Relaxed structures: Fm-3m Li2Se(111) on P63mc CdSe(10-10)

2 cells of Li2Se(111) on 1 of CdSe(10-10), with [10-1] along [1-210]; the film is strained by +2.8% and −3.3% in the plane and +0.4% along its normal. The learned potential PET-MAD placed the film on the substrate, for up to three pairs of terminations. DFT then relaxed up to 6 Å on each side of the interface, with the rest of the substrate held and the rest of the film rigid, and the same atoms of each slab alone.

The interface (12 Cd, 24 Li and 24 Se atoms), relaxed in r2SCAN+rVV10:
60
Lattice="4.3285 0 0 0 7.0487 0 0 0 56" pbc="T T F"
Se 2.163 4.154 7.519
Cd 2.167 6.536 8.356
Cd 0 3.524 8.868
Se 0.001 0.805 8.987
Se 4.328 4.354 11.421
Cd 0.001 7.003 11.507
Se 2.164 0.87 12.699
Cd 2.164 3.523 12.699
Se 2.164 4.394 15.198
Cd 2.164 7.047 15.198
Se 0 0.87 16.448
Cd 0 3.523 16.448
Se 0 4.394 18.947
Cd 0 7.047 18.947
Se 2.164 0.87 20.196
Cd 2.164 3.523 20.196
Se 2.164 4.394 22.695
Cd 2.164 7.047 22.695
Se 0 0.917 23.831
Cd 0 3.563 23.988
Cd 0.014 0.014 26.285
Se 0.014 4.369 26.538
Se 2.178 0.661 27.522
Cd 2.179 3.258 27.605
Li 0.016 5.074 29.502
Li 2.181 1.164 29.923
Se 2.181 3.731 30.342
Se 0.017 0.149 30.762
Li 0.018 2.573 31.352
Li 2.181 6.048 31.52
Li 0.018 0.152 33.229
Li 2.183 3.67 33.171
Se 0.019 2.553 33.996
Se 2.183 6.027 34.077
Li 2.183 1.378 34.916
Li 0.019 4.902 34.916
Li 0.022 2.511 36.63
Li 2.186 6.036 36.63
Se 2.184 1.357 37.499
Se 0.02 4.881 37.499
Li 0.019 0.203 38.366
Li 2.183 3.727 38.366
Li 2.186 1.336 40.079
Li 0.022 4.861 40.079
Se 0.02 0.182 40.948
Se 2.184 3.706 40.948
Li 0.019 2.552 41.815
Li 2.183 6.077 41.815
Li 0.022 0.162 43.529
Li 2.186 3.686 43.529
Se 0.016 2.54 44.378
Se 2.181 6.064 44.378
Li 2.181 1.391 45.256
Li 0.016 4.915 45.256
Li 0.024 2.525 46.94
Li 2.188 6.049 46.94
Se 2.18 1.365 47.847
Se 0.016 4.889 47.847
Li 0.016 0.215 48.528
Li 2.18 3.739 48.528

The strained slab of Fm-3m Li2Se(111) alone (24 Li and 12 Se atoms), relaxed in r2SCAN+rVV10:
36
Lattice="4.3285 0 0 0 7.0487 0 0 0 32" pbc="T T F"
Li 2.187 1.318 6.699
Li 0.021 4.838 6.707
Se 0.023 0.164 7.378
Se 2.188 3.689 7.377
Li 0.026 2.523 8.281
Li 2.19 6.055 8.28
Li 0.026 0.143 9.966
Li 2.188 3.667 9.959
Se 0.022 2.52 10.84
Se 2.185 6.044 10.841
Li 2.186 1.375 11.689
Li 0.022 4.9 11.689
Li 0.025 2.509 13.403
Li 2.189 6.033 13.403
Se 2.188 1.355 14.272
Se 0.024 4.879 14.272
Li 0.022 0.201 15.139
Li 2.186 3.725 15.139
Li 2.189 1.334 16.852
Li 0.025 4.859 16.852
Se 0.024 0.18 17.721
Se 2.188 3.704 17.721
Li 0.022 2.55 18.588
Li 2.186 6.075 18.588
Li 0.025 0.16 20.302
Li 2.189 3.684 20.302
Se 0.02 2.538 21.151
Se 2.184 6.062 21.151
Li 2.184 1.388 22.029
Li 0.02 4.913 22.029
Li 0.027 2.523 23.713
Li 2.191 6.047 23.713
Se 2.184 1.363 24.62
Se 0.02 4.887 24.62
Li 0.019 0.213 25.302
Li 2.183 3.737 25.302
